Relaxed structures from a DFT study of the etch step CCl4(g) → CCl3 (near the surface, with no covalent bond to it) + Cl (on 1 Hf), where the CCl3 is held as a cation (CCl4 breaking its C-Cl bond) on bare amorphous HfO2

They can include metastable forms and reference structures, such as a clean host or a free molecule. Learned potentials proposed many of the starting structures, and made any amorphous part.

A slab (CCl4H6Hf28O59), relaxed in r2SCAN+rVV10 with the first 49 atoms held:
98
Lattice="11.0452 0 0 -0.3012 10.8186 0 0 0 27.5" pbc="T T F"
H 3.936 6.808 6
O 4.147 7.473 6.655
H 0.503 1.544 7.021
H 2.618 3.776 7.005
O 1.034 0.885 7.479
O 1.971 3.436 7.627
H 6.892 8.544 7.691
O 1.544 9.102 7.869
O 9.528 8.735 8.066
Hf 3.057 7.979 8.209
H 4.377 10.627 8.22
O 2.018 6.307 8.3
O 4.565 9.685 8.312
O 6.901 8.257 8.61
Hf -0.088 9.996 8.559
O 10.165 4.413 8.75
Hf 2.333 1.742 8.914
O 4.261 1.958 8.916
Hf 1.026 4.792 8.981
H 6.879 6.044 8.958
O 9.872 0.572 9.287
O 6.962 5.309 9.578
O 7.571 2.533 9.751
Hf 8.725 8.243 9.782
O 1.72 0.124 9.932
Hf 5.617 9.168 10.042
O 1.548 3.061 10.13
Hf 8.717 4.309 10.109
O 3.958 7.954 10.117
Hf 5.618 2.347 10.356
O 9.403 6.454 10.389
O 10.53 9.066 10.431
O 5.564 0.263 10.567
Hf 8.797 1.012 10.78
O 7.66 9.826 10.836
O 0.983 5.385 10.872
O 5.046 4.194 10.951
O 6.887 7.56 10.973
O 9.74 2.813 11.215
Hf 6.206 5.764 11.69
O 1.466 8.172 11.661
Hf 0.733 10.249 11.7
Hf -0.152 6.857 11.828
Hf 0.517 3.438 11.92
O 7.726 4.499 11.956
O 4.279 2.079 12.061
O 6.846 1.814 12.203
Hf 3.387 7.977 12.179
O 5.192 9.052 12.168
O 9.94 0.175 12.296
O 4.139 6.124 12.341
O 0.988 1.487 12.367
O 2.831 10.193 12.493
Hf 5.109 0.279 12.627
O 10.289 5.05 12.587
Hf 3.975 3.955 12.737
Hf 7.38 8.721 12.751
O 9.417 8.081 12.853
O 2.008 4.166 13.19
O 6.747 6.896 13.416
O 6.662 10.437 13.586
Hf 7.4 3.09 13.656
O 5.72 4.434 13.651
O 0.483 9.899 13.774
O 0.486 6.824 13.886
Hf 10.741 1.024 14.021
O -0.077 3.117 14.153
O 3.059 8.149 14.256
O 8.747 1.658 14.43
O 4.442 0.321 14.506
O 3.749 2.979 14.597
Hf 10.318 5.108 14.566
O 8.345 4.685 14.694
Hf 10.242 8.559 14.805
O 7.922 8.658 14.948
Hf 2.342 10.187 14.898
O 1.537 1.249 15.085
Hf 1.869 3.287 15.082
O 6.267 2.474 15.203
Hf 7.543 6.518 15.202
Hf 1.975 6.802 15.279
Hf 7.642 10.763 15.278
O 9.678 10.433 15.447
O 3.396 5.361 15.609
O 9.551 6.758 15.615
Hf 5.05 4.198 15.812
O 0.871 4.998 15.776
O 0.998 8.439 15.935
Hf 4.936 1.077 16.326
O 6.265 5.712 16.376
O 6.638 0.127 16.7
O 3.102 10.647 16.665
Cl 10.098 2.704 17.208
O 4.532 2.857 17.18
Cl 1.909 2.944 17.933
C 0.196 3.168 18.501
Cl -0.06 4.852 18.932
Cl -0.043 2.124 19.892

A slab (CCl4H6Hf28O59), relaxed in r2SCAN+rVV10 with the first 49 atoms held:
98
Lattice="11.0452 0 0 -0.3012 10.8186 0 0 0 27.5" pbc="T T F"
H 3.936 6.808 6
O 4.147 7.473 6.655
H 0.503 1.544 7.021
H 2.618 3.776 7.005
O 1.034 0.885 7.479
O 1.971 3.436 7.627
H 6.892 8.544 7.691
O 1.544 9.102 7.869
O 9.528 8.735 8.066
Hf 3.057 7.979 8.209
H 4.377 10.627 8.22
O 2.018 6.307 8.3
O 4.565 9.685 8.312
O 6.901 8.257 8.61
Hf -0.088 9.996 8.559
O 10.165 4.413 8.75
Hf 2.333 1.742 8.914
O 4.261 1.958 8.916
Hf 1.026 4.792 8.981
H 6.879 6.044 8.958
O 9.872 0.572 9.287
O 6.962 5.309 9.578
O 7.571 2.533 9.751
Hf 8.725 8.243 9.782
O 1.72 0.124 9.932
Hf 5.617 9.168 10.042
O 1.548 3.061 10.13
Hf 8.717 4.309 10.109
O 3.958 7.954 10.117
Hf 5.618 2.347 10.356
O 9.403 6.454 10.389
O 10.53 9.066 10.431
O 5.564 0.263 10.567
Hf 8.797 1.012 10.78
O 7.66 9.826 10.836
O 0.983 5.385 10.872
O 5.046 4.194 10.951
O 6.887 7.56 10.973
O 9.74 2.813 11.215
Hf 6.206 5.764 11.69
O 1.466 8.172 11.661
Hf 0.733 10.249 11.7
Hf -0.152 6.857 11.828
Hf 0.517 3.438 11.92
O 7.726 4.499 11.956
O 4.279 2.079 12.061
O 6.846 1.814 12.203
Hf 3.387 7.977 12.179
O 5.192 9.052 12.168
O 9.947 0.173 12.291
O 4.136 6.123 12.341
O 0.982 1.494 12.37
O 2.829 10.195 12.491
Hf 5.107 0.279 12.627
O 10.295 5.046 12.592
Hf 3.977 3.953 12.739
Hf 7.38 8.722 12.749
O 9.419 8.078 12.853
O 2.006 4.154 13.197
O 6.747 6.898 13.414
O 5.723 4.438 13.647
O 6.659 10.435 13.581
Hf 7.409 3.091 13.652
O 0.482 9.903 13.776
O 0.489 6.826 13.887
Hf 10.743 1.028 14.022
O -0.082 3.116 14.201
O 3.062 8.149 14.255
O 8.746 1.648 14.4
O 4.447 0.32 14.507
O 3.759 2.977 14.603
Hf 10.324 5.111 14.571
O 8.35 4.691 14.696
Hf 10.245 8.56 14.804
O 7.927 8.664 14.942
Hf 2.344 10.194 14.902
O 1.552 1.251 15.071
Hf 1.88 3.291 15.094
O 6.274 2.476 15.195
Hf 7.549 6.525 15.199
Hf 1.979 6.806 15.281
Hf 7.636 10.773 15.27
O 9.675 10.436 15.453
O 3.4 5.36 15.603
O 9.556 6.763 15.622
Hf 5.063 4.208 15.807
O 0.879 5.003 15.78
O 1.001 8.445 15.933
Hf 4.936 1.092 16.324
O 6.269 5.728 16.374
O 6.632 0.132 16.692
O 3.1 10.664 16.667
O 4.562 2.879 17.182
Cl 10.563 1.419 17.624
Cl 1.964 2.942 17.973
Cl 10.369 4.201 18.41
C 0.255 2.712 18.571
Cl 0.367 2.25 20.264

A slab (CCl4H6Hf28O59), relaxed in r2SCAN+rVV10 with the first 49 atoms held:
98
Lattice="11.0452 0 0 -0.3012 10.8186 0 0 0 27.5" pbc="T T F"
H 3.936 6.808 6
O 4.147 7.473 6.655
H 0.503 1.544 7.021
H 2.618 3.776 7.005
O 1.034 0.885 7.479
O 1.971 3.436 7.627
H 6.892 8.544 7.691
O 1.544 9.102 7.869
O 9.528 8.735 8.066
Hf 3.057 7.979 8.209
H 4.377 10.627 8.22
O 2.018 6.307 8.3
O 4.565 9.685 8.312
O 6.901 8.257 8.61
Hf -0.088 9.996 8.559
O 10.165 4.413 8.75
Hf 2.333 1.742 8.914
O 4.261 1.958 8.916
Hf 1.026 4.792 8.981
H 6.879 6.044 8.958
O 9.872 0.572 9.287
O 6.962 5.309 9.578
O 7.571 2.533 9.751
Hf 8.725 8.243 9.782
O 1.72 0.124 9.932
Hf 5.617 9.168 10.042
O 1.548 3.061 10.13
Hf 8.717 4.309 10.109
O 3.958 7.954 10.117
Hf 5.618 2.347 10.356
O 9.403 6.454 10.389
O 10.53 9.066 10.431
O 5.564 0.263 10.567
Hf 8.797 1.012 10.78
O 7.66 9.826 10.836
O 0.983 5.385 10.872
O 5.046 4.194 10.951
O 6.887 7.56 10.973
O 9.74 2.813 11.215
Hf 6.206 5.764 11.69
O 1.466 8.172 11.661
Hf 0.733 10.249 11.7
Hf -0.152 6.857 11.828
Hf 0.517 3.438 11.92
O 7.726 4.499 11.956
O 4.279 2.079 12.061
O 6.846 1.814 12.203
Hf 3.387 7.977 12.179
O 5.192 9.052 12.168
O 9.947 0.183 12.29
O 4.148 6.129 12.333
O 0.993 1.497 12.379
O 2.828 10.185 12.494
Hf 5.104 0.281 12.63
O 10.301 5.054 12.601
Hf 3.987 3.96 12.733
Hf 7.377 8.725 12.749
O 9.421 8.081 12.847
O 2.012 4.153 13.172
O 6.751 6.897 13.411
Hf 7.417 3.094 13.648
O 5.735 4.431 13.64
O 6.659 10.442 13.58
O 0.474 9.924 13.767
O 0.507 6.812 13.92
Hf 10.744 1.037 14.028
O -0.074 3.127 14.181
O 3.054 8.133 14.275
O 8.748 1.659 14.408
O 4.438 0.295 14.51
O 3.777 2.937 14.559
Hf 10.343 5.123 14.586
O 8.368 4.693 14.69
Hf 10.232 8.575 14.797
O 7.917 8.666 14.941
Hf 2.319 10.177 14.906
Hf 1.904 3.312 15.038
O 1.535 1.274 15.123
O 6.282 2.476 15.206
Hf 7.55 6.516 15.192
Hf 1.999 6.805 15.342
Hf 7.632 10.778 15.273
O 9.666 10.448 15.446
O 3.38 5.298 15.458
O 9.556 6.773 15.624
Hf 5.059 4.168 15.786
O 0.882 4.957 15.84
O 0.969 8.518 15.894
Hf 4.911 1.06 16.324
O 6.259 5.699 16.342
O 6.622 0.117 16.698
O 3.092 10.624 16.673
O 4.481 2.846 17.146
Cl 2.416 7.592 17.954
Cl 5.213 7.893 18.629
Cl 4 5.246 18.746
C 3.775 6.966 19.019
Cl 3.281 7.266 20.685
